Relaxed structures from a DFT study of interstitial H in amorphous In-Zn oxide (In:Zn = 5:1)

They can include metastable forms and reference structures, such as a clean host or a free molecule. Learned potentials proposed many of the starting structures, and made any amorphous part.

A periodic cell (HIn60O102Zn12, charge +1), relaxed in HSE06:
175
Lattice="13.2354 0 0 0 13.2354 0 0 0 13.2354" pbc="T T T"
O 10.94 3.018 0.065
O 3.469 4.319 0.113
Zn 0.027 6.324 0.291
In 6.856 6.21 0.396
O 0.713 11.738 0.371
In 7.583 13.029 0.576
In 12.879 3.023 0.768
O 4.885 6.914 0.817
O 8.613 1.547 0.923
O 9.079 8.582 0.856
O 11.284 10.484 0.877
O 6.782 4.072 1.029
In 4.225 8.937 1.041
O 5.605 12.772 1.067
O 0.176 1.015 1.223
O 11.182 6.23 1.154
O 1.583 6.316 1.33
In 11.189 8.445 1.253
O 3.666 10.878 1.335
Zn 4.96 3.481 1.384
In 12.121 12.381 1.386
O 3.553 2.041 1.51
Zn 2.485 4.697 1.798
O 1.275 9.461 1.791
O 6.334 9.46 1.783
H 9.954 0.642 1.884
In 1.834 11.422 2.141
O 1.017 3.565 2.311
In 7.883 2.902 2.418
O 10.629 0.277 2.497
O 7.01 6.656 2.51
O 7.999 12.106 2.462
In 8.115 8.443 2.622
In 4.571 0.596 2.652
In 1.69 1.607 2.776
O 11.548 3.606 2.794
O 4.206 4.697 2.803
In 1.336 7.654 2.821
In 10.538 5.52 2.985
In 4.972 6.562 3.036
O 2.644 13.021 3.038
O 3.529 8.057 3.08
O 12.343 8.079 3.07
In 6.327 11.082 3.164
O 13.142 11.821 3.217
O 5.987 2.209 3.272
O 8.768 4.524 3.396
O 9.496 7.295 3.777
O 8.769 1.723 3.948
In 10.857 1.987 3.944
In 9.468 12.276 3.951
O 13.094 1.706 4.051
In 12.569 9.964 4.113
O 10.5 10.49 4.051
In 13.158 3.929 4.183
Zn 4.294 3.524 4.341
O 0.987 5.842 4.334
O 7.731 9.657 4.253
O 5.508 12.764 4.269
O 3.065 2.109 4.353
In 7.9 6.015 4.572
O 5.033 10.079 4.562
O 1.168 8.754 4.654
In 6.984 1.015 4.811
O 11.477 5.376 4.882
In 3.178 9.152 4.928
O 5.921 6.679 4.988
In 12.941 13.079 5.006
O 10.873 0.186 5.208
In 12.672 7.069 5.179
In 9.606 9.097 5.339
O 8.085 12.592 5.504
In 6.323 8.692 5.636
O 3.767 4.83 5.676
O 11.64 8.703 5.829
O 13.085 11.121 5.877
Zn 5.001 11.53 5.97
Zn 2.267 1.952 6.056
O 11.089 2.867 6.064
O 8.239 7.742 6.122
O 0.823 3.498 6.17
In 1.831 5.353 6.247
O 1.228 0.361 6.317
Zn 10.187 4.572 6.255
O 6.407 2.304 6.352
O 8.175 4.939 6.38
O 4.102 8.076 6.471
O 3.157 10.668 6.488
In 4.804 6.104 6.904
In 10.199 1.177 6.984
O 0.226 6.489 7.043
O 6.572 10.136 7.034
In 1.551 11.778 7.115
O 9.827 10.336 7.259
In 11.975 10.065 7.398
In 7.966 11.662 7.38
O 5.544 12.559 7.555
In 5.25 1.319 7.724
O 3.334 2.014 7.741
In 12.804 2.834 7.743
In 7.24 3.621 7.828
O 10.301 5.726 7.886
In 8.364 6.65 7.856
Zn 3.643 9.28 7.929
O 12.045 0.922 7.956
O 2.854 5.709 8.054
O 8.976 0.052 8.161
O 9.195 2.832 8.239
O 6.192 7.156 8.153
O 5.285 4.505 8.432
O 0.022 11.281 8.521
In 12.101 6.406 8.596
Zn 6.686 9.198 8.818
O 11.535 8.563 8.887
O 2.74 12.287 8.922
In 3.305 3.817 9.06
O 1.208 2.813 9.156
Zn 4.722 11.795 9.207
O 6.566 1.913 9.255
O 12.124 4.187 9.265
O 7.881 5.151 9.327
O 4.912 9.858 9.321
O 8.402 8.093 9.402
O 2.306 8.984 9.353
In 9.693 9.784 9.392
O 7.821 10.844 9.422
In 2.197 0.984 9.552
In 9.924 4.302 9.623
In 2.142 6.898 9.617
In 11.868 13.03 9.719
In 8.626 1.361 9.754
In 5.948 5.985 9.903
In 1.384 10.984 10.107
O 0.148 6.779 10.19
O 10.711 11.41 10.262
O 10.66 1.304 10.439
O 3.698 2.179 10.399
O 4.173 7.057 10.519
O 0.595 13.15 10.554
O 2.367 5.009 10.691
In 0.498 4.002 10.845
O 10.56 5.983 10.847
Zn 5.557 1.232 10.87
Zn 7.366 11.966 10.902
O 5.433 12.516 10.896
In 12.185 8.353 10.956
In 3.954 9.137 11.043
O 8.865 3.122 11.168
In 8.928 7.234 11.329
O 0.001 10.064 11.298
O 10.185 8.975 11.436
O 8.028 0.463 11.6
O 2.721 10.753 11.687
O 5.852 5.219 11.803
O 7.099 7.757 12.111
In 7.15 3.584 12.212
O 1.094 2.474 12.27
In 10.405 11.033 12.312
O 3.018 0.31 12.386
In 9.954 1.451 12.41
In 3.712 6.107 12.402
O 5.59 2.252 12.477
O 5.27 9.957 12.496
In 0.967 0.317 12.594
In 3.375 2.374 12.56
O 12.807 4.738 12.578
O 8.234 11.274 12.634
O 8.61 5.525 12.707
O 2.847 8.169 12.665
In 10.618 4.972 12.758
In 4.283 11.917 12.768
O 11.07 12.962 12.882
O 12.712 8.074 13.005
In 1.146 9.613 12.964
In 7.259 9.537 13.109

A periodic cell (HIn60O102Zn12, charge -1), relaxed in r2SCAN:
175
Lattice="13.2354 0 0 0 13.2354 0 0 0 13.2354" pbc="T T T"
O 3.312 4.287 0.125
O 10.96 2.948 0.165
H 9.527 12.999 0.172
Zn 13.191 6.317 0.339
In 6.786 6.222 0.402
O 0.794 11.632 0.5
O 8.218 1.973 0.649
In 7.634 13.132 0.557
In 12.933 3.015 0.782
O 4.8 6.896 0.849
O 9.026 8.527 0.807
O 11.221 10.514 0.888
In 4.041 8.886 1.108
O 5.6 12.877 1.075
O 6.61 4.199 1.151
O 11.182 6.217 1.157
O 0.218 1.006 1.303
Zn 4.824 3.527 1.31
O 1.547 6.311 1.323
In 11.12 8.453 1.257
O 3.474 2.057 1.535
In 12.169 12.348 1.463
O 3.953 10.924 1.641
O 1.734 9.353 1.723
O 6.301 9.371 1.753
Zn 2.418 4.703 1.87
In 1.95 11.39 2.225
O 0.962 3.584 2.399
O 7.837 12.05 2.398
O 10.655 0.07 2.466
In 7.776 3.002 2.459
O 7.011 6.67 2.548
In 8.083 8.498 2.619
In 4.525 0.722 2.747
In 1.659 1.603 2.822
O 11.498 3.592 2.819
O 4.123 4.673 2.839
In 5.94 11.18 2.821
In 1.329 7.609 2.863
In 10.523 5.521 3
O 12.39 8.138 3.002
In 4.984 6.498 3.07
O 2.653 13.028 3.142
O 3.517 7.953 3.188
O 0.027 11.743 3.276
O 5.924 2.305 3.419
O 8.757 4.537 3.469
In 10.828 1.783 3.628
O 9.528 7.329 3.747
O 8.718 1.679 3.815
In 9.392 12.225 3.807
O 10.5 10.471 4.028
O 13.062 1.675 4.063
In 12.55 9.955 4.164
In 13.045 3.869 4.292
O 7.772 9.661 4.282
O 5.47 12.794 4.278
O 3.107 2.102 4.366
Zn 4.412 3.489 4.377
O 0.973 5.833 4.357
O 5.006 10.098 4.501
In 7.92 6.06 4.614
O 1.141 8.744 4.693
In 6.998 0.988 4.829
O 11.459 5.396 4.915
In 3.172 9.143 4.948
O 5.92 6.68 5.037
In 12.886 13.071 5.042
O 10.823 0.228 5.202
In 12.696 7.058 5.249
In 9.591 9.104 5.34
O 8.118 12.583 5.482
In 6.331 8.731 5.563
O 3.839 4.783 5.708
O 11.633 8.688 5.853
O 13.041 11.123 5.926
Zn 5.03 11.538 5.912
Zn 2.289 1.931 6.054
O 8.246 7.721 6.143
O 11.216 2.938 6.203
O 0.874 3.472 6.178
In 1.885 5.322 6.235
Zn 10.183 4.554 6.301
O 1.202 0.376 6.35
O 6.427 2.296 6.371
O 8.185 4.93 6.415
O 4.082 8.068 6.505
O 3.166 10.675 6.485
In 10.205 1.203 6.975
In 4.835 6.112 6.953
O 6.537 10.126 7.02
O 0.262 6.454 7.1
In 1.537 11.768 7.123
O 9.803 10.322 7.282
In 11.944 10.059 7.445
In 7.945 11.673 7.366
O 5.57 12.538 7.538
O 3.336 1.989 7.745
In 5.266 1.304 7.754
In 12.796 2.831 7.759
In 7.239 3.617 7.869
O 10.308 5.73 7.919
In 8.372 6.655 7.899
Zn 3.645 9.294 7.937
O 12.03 0.9 8.012
O 2.871 5.699 8.063
O 8.948 0.076 8.16
O 6.205 7.166 8.224
O 9.21 2.833 8.264
O 5.3 4.515 8.477
In 12.108 6.388 8.647
O 0.01 11.261 8.552
Zn 6.661 9.161 8.795
O 11.518 8.544 8.917
O 2.759 12.248 8.901
In 3.328 3.807 9.091
O 1.216 2.829 9.152
Zn 4.715 11.787 9.182
O 6.551 1.952 9.274
O 12.116 4.187 9.327
O 4.907 9.853 9.333
O 7.899 5.152 9.365
O 2.295 8.998 9.356
In 9.647 9.785 9.432
O 7.759 10.828 9.391
In 2.211 0.971 9.52
O 8.405 8.082 9.46
In 2.148 6.898 9.621
In 9.917 4.305 9.676
In 8.62 1.372 9.794
In 11.881 13.018 9.78
In 5.996 5.973 10.005
In 1.398 10.979 10.124
O 0.16 6.778 10.245
O 10.632 11.441 10.265
O 3.692 2.146 10.419
O 10.608 1.241 10.531
O 4.181 7.039 10.517
O 0.647 13.125 10.486
O 2.365 5.003 10.708
In 0.483 3.999 10.861
O 10.573 6.012 10.908
Zn 7.265 11.938 10.865
O 5.315 12.498 10.899
Zn 5.668 1.218 10.972
In 12.161 8.347 10.992
In 3.95 9.121 11.059
O 8.921 3.144 11.226
O 13.192 10.094 11.306
In 8.937 7.251 11.427
O 7.716 0.506 11.501
O 10.186 9.002 11.483
O 2.699 10.732 11.752
O 5.834 5.138 11.879
O 7.017 7.728 12.056
O 1.011 2.432 12.261
In 10.416 11.135 12.324
In 7.216 3.424 12.441
In 3.667 6.057 12.4
O 2.869 0.249 12.48
In 10.071 1.328 12.544
O 8.181 11.223 12.511
In 0.754 0.222 12.584
In 3.273 2.305 12.565
O 5.466 2.268 12.564
O 12.774 4.731 12.603
O 2.795 8.114 12.607
O 5.176 9.966 12.56
O 11.762 12.976 12.623
In 10.577 4.889 12.783
O 8.598 5.526 12.804
In 4.259 11.955 12.801
In 1.116 9.596 12.966
O 12.705 8.1 13.057
In 7.191 9.528 13.074

A periodic cell (HIn60O102Zn12, charge -1), relaxed in HSE06:
175
Lattice="13.2354 0 0 0 13.2354 0 0 0 13.2354" pbc="T T T"
O 3.301 4.306 0.1
O 10.956 2.965 0.165
H 9.531 13.039 0.193
In 6.806 6.235 0.406
Zn 13.182 6.316 0.352
O 0.796 11.628 0.487
In 7.638 13.134 0.571
O 8.187 1.978 0.657
In 12.935 2.995 0.747
O 4.819 6.911 0.844
O 9.063 8.574 0.859
O 11.237 10.525 0.865
O 6.606 4.21 1.139
In 4.057 8.895 1.099
O 5.604 12.883 1.053
O 11.184 6.212 1.188
O 0.216 1 1.284
Zn 4.808 3.566 1.3
In 11.142 8.467 1.258
O 1.523 6.327 1.358
In 12.172 12.347 1.444
O 3.475 2.087 1.528
O 3.963 10.921 1.636
O 1.748 9.366 1.709
O 6.322 9.391 1.766
Zn 2.397 4.709 1.855
In 1.956 11.4 2.199
O 0.934 3.576 2.371
O 7.826 12.059 2.407
O 10.674 0.027 2.504
In 7.75 3.01 2.46
O 7.005 6.685 2.54
In 8.091 8.487 2.634
In 4.532 0.733 2.703
In 1.651 1.608 2.808
O 4.113 4.708 2.826
In 5.93 11.188 2.816
O 11.462 3.571 2.864
In 1.335 7.642 2.866
In 10.501 5.499 3.013
O 12.401 8.172 2.994
In 4.991 6.518 3.064
O 2.664 13.048 3.076
O 3.532 7.969 3.18
O 0.038 11.733 3.258
O 5.912 2.299 3.407
O 8.717 4.553 3.452
In 10.809 1.757 3.626
O 8.703 1.686 3.795
O 9.517 7.304 3.771
In 9.385 12.191 3.812
O 13.06 1.668 4.051
O 10.505 10.463 4.055
In 12.557 9.959 4.167
O 5.464 12.806 4.245
In 13.037 3.857 4.283
O 7.803 9.633 4.297
O 3.058 2.121 4.361
Zn 4.356 3.505 4.352
O 0.954 5.822 4.37
O 5.028 10.099 4.511
In 7.916 6.06 4.63
O 1.168 8.755 4.681
In 7.002 0.98 4.808
O 11.45 5.387 4.914
O 5.931 6.7 5.029
In 3.198 9.133 4.951
In 12.876 13.061 5.012
O 10.828 0.256 5.225
In 12.689 7.036 5.249
In 9.61 9.075 5.345
O 8.11 12.568 5.467
In 6.357 8.742 5.571
O 3.817 4.817 5.695
O 11.65 8.673 5.847
O 13.014 11.13 5.91
Zn 5.027 11.551 5.9
Zn 2.251 1.921 6.054
O 0.847 3.47 6.184
In 1.862 5.308 6.242
O 8.258 7.716 6.165
O 1.19 0.341 6.32
O 11.216 2.938 6.284
Zn 10.194 4.561 6.329
O 6.447 2.271 6.367
O 8.188 4.928 6.419
O 4.091 8.068 6.506
O 3.163 10.664 6.478
In 4.82 6.117 6.942
In 10.241 1.194 7.02
O 6.574 10.127 7.026
O 0.234 6.432 7.097
In 1.537 11.749 7.098
O 9.827 10.312 7.287
In 11.958 10.039 7.438
In 7.984 11.663 7.355
O 5.538 12.548 7.524
In 5.259 1.308 7.729
O 3.334 1.99 7.735
In 12.784 2.838 7.789
In 7.24 3.607 7.853
In 8.363 6.647 7.909
Zn 3.653 9.289 7.941
O 10.3 5.731 7.952
O 8.932 0.091 8.149
O 12.034 0.904 8.096
O 2.857 5.692 8.059
O 6.196 7.141 8.221
O 9.194 2.834 8.294
O 5.28 4.497 8.456
O 0.097 11.145 8.512
In 12.104 6.383 8.656
Zn 6.679 9.169 8.798
O 11.513 8.541 8.919
O 2.748 12.258 8.891
In 3.31 3.793 9.081
O 1.205 2.814 9.15
Zn 4.708 11.787 9.172
O 6.527 1.945 9.254
O 7.878 5.138 9.347
O 4.92 9.851 9.339
O 12.115 4.188 9.352
O 2.335 8.965 9.379
In 9.663 9.777 9.431
O 7.797 10.836 9.388
In 2.194 0.965 9.504
O 8.405 8.08 9.461
In 2.153 6.881 9.628
In 9.895 4.304 9.692
In 8.586 1.378 9.791
In 11.86 13.063 9.885
In 5.972 5.93 9.971
In 1.423 10.962 10.112
O 0.159 6.803 10.228
O 10.675 11.423 10.27
O 3.651 2.14 10.415
O 4.188 7.024 10.527
O 0.648 13.106 10.487
O 10.553 1.256 10.561
O 2.351 4.991 10.683
In 0.486 3.994 10.863
O 10.549 5.985 10.92
Zn 7.267 11.93 10.87
O 5.315 12.489 10.895
Zn 5.665 1.208 10.964
In 12.175 8.367 10.983
In 3.967 9.115 11.06
O 8.879 3.153 11.236
O 0.004 10.073 11.301
In 8.942 7.255 11.423
O 7.705 0.507 11.493
O 10.198 8.994 11.472
O 2.719 10.727 11.739
O 5.86 5.168 11.871
O 7.067 7.76 12.111
O 1.007 2.423 12.25
In 10.416 11.135 12.32
In 7.194 3.434 12.445
In 3.71 6.069 12.403
O 2.878 0.249 12.516
O 5.449 2.296 12.526
O 8.198 11.232 12.523
In 0.773 0.208 12.583
In 10.021 1.369 12.555
In 3.272 2.306 12.559
O 12.778 4.727 12.603
O 2.823 8.119 12.615
O 5.192 9.965 12.562
O 11.76 12.979 12.6
In 10.584 4.911 12.804
O 8.62 5.558 12.826
In 4.267 11.949 12.787
O 12.703 8.101 13.049
In 1.136 9.587 12.96
In 7.21 9.55 13.106

A periodic cell (HIn60O102Zn12, charge +1), relaxed in r2SCAN:
175
Lattice="13.2354 0 0 0 13.2354 0 0 0 13.2354" pbc="T T T"
O 3.352 4.309 0.129
Zn 13.134 6.248 0.336
O 11.005 2.964 0.398
In 6.766 6.261 0.416
O 0.707 11.666 0.436
In 13.167 3.026 0.539
O 8.344 1.871 0.719
In 7.583 13.139 0.654
O 4.783 6.905 0.848
O 9.022 8.571 0.831
O 11.302 10.451 0.867
O 6.651 4.161 1.141
O 11.17 6.15 1.131
In 4.043 8.906 1.099
O 5.56 12.893 1.131
O 0.205 1.021 1.167
O 1.529 6.286 1.256
In 11.116 8.416 1.258
H 10.942 3.095 1.423
Zn 4.84 3.557 1.371
O 3.471 2.081 1.501
In 12.079 12.365 1.454
O 3.904 10.931 1.634
O 1.648 9.369 1.691
O 6.281 9.4 1.769
Zn 2.42 4.718 1.886
In 1.887 11.39 2.179
O 0.904 3.594 2.315
O 7.803 12.053 2.442
O 10.558 0.066 2.481
In 7.762 2.987 2.506
O 6.99 6.697 2.547
In 8.07 8.527 2.64
In 4.465 0.749 2.789
In 1.615 1.619 2.784
O 11.303 3.525 2.802
In 1.331 7.599 2.809
O 4.113 4.701 2.852
In 5.887 11.192 2.852
In 10.455 5.534 2.986
O 12.379 8.082 3.002
In 4.966 6.538 3.077
O 2.582 13.043 3.077
O 3.494 7.988 3.157
O 13.218 11.753 3.235
O 5.896 2.313 3.427
O 8.699 4.557 3.482
In 10.773 1.729 3.732
O 9.51 7.33 3.749
In 9.371 12.162 3.843
O 8.673 1.699 3.892
O 13.029 1.669 4.003
O 10.496 10.423 3.998
In 12.55 9.944 4.14
In 12.994 3.861 4.215
O 3.092 2.11 4.309
O 0.974 5.801 4.273
O 7.775 9.682 4.311
O 5.419 12.807 4.31
Zn 4.417 3.495 4.383
O 4.994 10.106 4.525
In 7.882 6.074 4.628
O 1.137 8.74 4.64
In 6.965 0.969 4.855
O 11.465 5.36 4.855
O 5.892 6.7 5.037
In 3.152 9.152 4.955
In 12.918 13.052 5.014
In 12.689 7.053 5.149
O 10.846 0.14 5.214
In 9.599 9.083 5.352
O 8.116 12.586 5.513
In 6.324 8.749 5.587
O 3.84 4.763 5.714
O 11.643 8.673 5.842
O 13.086 11.106 5.904
Zn 5.008 11.546 5.949
Zn 2.31 1.938 6.024
O 11.16 2.897 6.115
O 0.854 3.463 6.104
O 8.229 7.715 6.142
In 1.877 5.314 6.171
O 1.222 0.384 6.309
Zn 10.163 4.542 6.254
O 6.435 2.289 6.399
O 8.173 4.926 6.421
O 4.08 8.084 6.509
O 3.168 10.689 6.501
In 10.214 1.167 6.942
In 4.824 6.119 6.944
O 0.278 6.471 6.995
O 6.541 10.119 7.067
In 1.554 11.798 7.134
O 9.819 10.32 7.27
In 11.972 10.062 7.419
In 7.944 11.66 7.386
O 5.592 12.54 7.571
O 3.348 1.984 7.718
In 12.803 2.821 7.683
In 5.278 1.305 7.778
In 7.256 3.617 7.873
O 10.308 5.739 7.866
In 8.359 6.649 7.898
Zn 3.673 9.318 7.944
O 12.055 0.899 7.957
O 2.859 5.699 8.023
O 9.033 0.025 8.169
O 6.198 7.149 8.228
O 9.229 2.83 8.294
O 5.313 4.497 8.474
In 12.131 6.426 8.522
O 0.005 11.305 8.546
Zn 6.674 9.172 8.842
O 11.541 8.539 8.892
O 2.766 12.274 8.942
In 3.331 3.809 9.027
O 1.227 2.831 9.093
O 12.132 4.213 9.216
Zn 4.756 11.809 9.236
O 6.639 1.91 9.3
O 7.921 5.136 9.394
O 8.395 8.104 9.434
O 2.308 9.01 9.357
In 9.677 9.793 9.404
O 4.918 9.876 9.358
O 7.795 10.858 9.445
In 2.195 0.987 9.541
In 9.971 4.344 9.629
In 2.175 6.91 9.588
In 11.872 13.026 9.721
In 8.714 1.335 9.75
In 5.977 5.964 9.994
In 1.382 10.957 10.119
O 0.172 6.7 10.171
O 10.657 11.447 10.263
O 3.739 2.158 10.374
O 10.721 1.358 10.503
O 4.184 7.055 10.528
O 0.61 13.121 10.548
In 0.496 4.09 10.717
O 2.405 5.007 10.677
Zn 5.607 1.259 10.884
O 10.572 6.074 10.885
Zn 7.4 11.998 10.927
O 5.463 12.54 10.929
In 12.135 8.248 10.969
In 3.947 9.144 11.068
O 13.177 10.014 11.262
O 9.159 3.306 11.44
In 8.891 7.274 11.398
O 10.165 9.002 11.456
O 8.083 0.52 11.598
O 2.686 10.766 11.763
O 5.868 5.152 11.88
O 1.129 2.451 12.113
O 7.004 7.792 12.078
In 10.414 11.037 12.318
O 3.009 0.298 12.408
In 7.254 3.503 12.416
In 3.636 6.092 12.405
In 9.983 1.413 12.489
O 5.595 2.242 12.51
In 3.39 2.367 12.529
O 12.708 4.684 12.48
In 0.953 0.212 12.585
O 2.795 8.144 12.614
O 5.196 10.002 12.558
In 10.516 4.894 12.708
O 8.218 11.337 12.671
O 8.577 5.604 12.83
In 4.305 11.954 12.811
O 11.201 12.968 12.82
In 1.065 9.571 12.941
O 12.673 8.029 13.024
In 7.207 9.578 13.109

A periodic cell (HIn60O102Zn12, charge +1), relaxed in HSE06:
175
Lattice="13.2354 0 0 0 13.2354 0 0 0 13.2354" pbc="T T T"
O 3.356 4.333 0.102
Zn 13.121 6.248 0.344
O 10.993 2.97 0.401
In 6.786 6.279 0.418
O 0.71 11.67 0.424
In 13.149 3.01 0.533
O 8.339 1.822 0.738
In 7.592 13.112 0.694
O 4.803 6.918 0.841
O 11.317 10.453 0.839
O 9.05 8.624 0.884
O 0.197 1.014 1.148
O 6.671 4.162 1.114
In 4.059 8.911 1.095
O 5.566 12.888 1.125
O 11.162 6.145 1.154
O 1.501 6.297 1.291
In 11.133 8.428 1.26
H 10.923 3.09 1.412
Zn 4.845 3.593 1.354
In 12.079 12.355 1.432
O 3.481 2.117 1.493
O 3.904 10.922 1.634
O 1.646 9.379 1.683
O 6.288 9.412 1.788
Zn 2.41 4.719 1.863
In 1.886 11.394 2.158
O 0.889 3.583 2.299
O 10.576 0 2.522
In 7.749 2.983 2.495
O 6.984 6.708 2.537
O 7.796 12.021 2.459
In 8.072 8.515 2.659
In 4.466 0.77 2.761
In 1.61 1.626 2.773
O 11.282 3.503 2.829
O 4.117 4.73 2.832
In 1.334 7.622 2.814
In 5.863 11.198 2.85
In 10.434 5.512 2.991
O 12.385 8.106 3.004
O 2.589 13.064 3.001
In 4.975 6.555 3.074
O 3.506 7.998 3.15
O 13.226 11.737 3.223
O 5.896 2.311 3.411
O 8.663 4.567 3.457
In 10.759 1.692 3.701
O 9.497 7.301 3.77
O 8.666 1.698 3.867
In 9.364 12.117 3.854
O 13.025 1.664 3.99
O 10.506 10.409 4.037
In 12.559 9.94 4.149
In 12.98 3.847 4.216
O 3.072 2.111 4.298
O 0.954 5.789 4.29
O 7.805 9.646 4.333
O 5.412 12.822 4.279
Zn 4.371 3.513 4.355
O 5.011 10.108 4.539
In 7.882 6.067 4.643
O 1.162 8.743 4.634
In 6.972 0.963 4.835
O 11.456 5.35 4.846
O 5.907 6.716 5.03
In 3.174 9.142 4.957
In 12.911 13.039 4.981
O 10.857 0.174 5.229
In 12.682 7.032 5.15
In 9.618 9.043 5.36
O 8.1 12.563 5.489
In 6.346 8.755 5.6
O 3.82 4.8 5.693
O 11.66 8.653 5.847
O 13.059 11.106 5.897
Zn 4.994 11.562 5.935
Zn 2.282 1.925 6.016
O 0.842 3.455 6.111
O 11.184 2.92 6.207
In 1.855 5.301 6.179
O 8.241 7.702 6.165
O 1.228 0.338 6.254
Zn 10.178 4.559 6.283
O 6.457 2.269 6.389
O 8.181 4.921 6.426
O 4.094 8.087 6.507
O 3.155 10.676 6.496
In 4.811 6.123 6.931
In 10.272 1.174 6.971
O 0.242 6.435 6.997
O 6.578 10.118 7.074
In 1.543 11.78 7.117
O 9.839 10.306 7.279
In 11.979 10.048 7.417
In 7.989 11.643 7.364
O 5.548 12.551 7.554
In 5.269 1.311 7.744
O 3.346 1.991 7.709
In 12.8 2.845 7.715
In 7.258 3.607 7.86
O 10.303 5.744 7.903
In 8.352 6.643 7.913
Zn 3.678 9.315 7.947
O 12.084 0.908 8.015
O 2.849 5.697 8.019
O 9.037 0.036 8.128
O 6.191 7.126 8.22
O 9.216 2.833 8.329
O 5.295 4.483 8.456
In 12.125 6.427 8.545
O 0.05 11.245 8.528
Zn 6.692 9.19 8.848
O 11.538 8.544 8.9
O 2.744 12.285 8.933
In 3.316 3.801 9.021
O 1.222 2.822 9.1
Zn 4.743 11.811 9.224
O 6.619 1.899 9.266
O 12.134 4.216 9.252
O 7.901 5.12 9.38
O 8.395 8.107 9.439
O 2.336 8.988 9.372
In 9.69 9.795 9.409
O 4.927 9.876 9.365
O 7.831 10.877 9.438
In 2.182 0.985 9.528
In 9.956 4.344 9.646
In 2.175 6.899 9.592
In 8.692 1.309 9.719
In 11.866 13.052 9.774
In 5.956 5.935 9.958
In 1.401 10.949 10.11
O 0.17 6.739 10.164
O 10.697 11.437 10.277
O 3.706 2.151 10.372
O 10.681 1.359 10.513
O 4.186 7.047 10.535
O 0.609 13.122 10.565
In 0.501 4.076 10.734
O 2.389 5.002 10.654
Zn 5.606 1.26 10.871
O 10.548 6.056 10.892
Zn 7.38 12 10.927
O 5.449 12.539 10.922
In 12.147 8.278 10.968
In 3.957 9.144 11.069
O 13.229 9.996 11.26
In 8.897 7.289 11.399
O 9.148 3.34 11.483
O 10.171 9.007 11.452
O 8.061 0.536 11.556
O 2.703 10.769 11.75
O 5.898 5.19 11.864
O 1.134 2.453 12.127
O 7.045 7.828 12.124
In 10.387 11.046 12.326
In 7.236 3.532 12.392
In 3.676 6.111 12.404
O 3.035 0.305 12.452
In 9.932 1.428 12.48
O 5.586 2.287 12.466
In 3.395 2.378 12.525
O 12.704 4.673 12.488
In 0.996 0.211 12.594
O 2.821 8.152 12.624
O 5.203 10.003 12.564
In 10.511 4.908 12.718
O 8.202 11.35 12.68
O 8.598 5.657 12.847
In 4.316 11.949 12.805
In 1.084 9.563 12.939
O 11.112 12.976 12.853
O 12.668 8.031 13.02
In 7.212 9.595 13.147
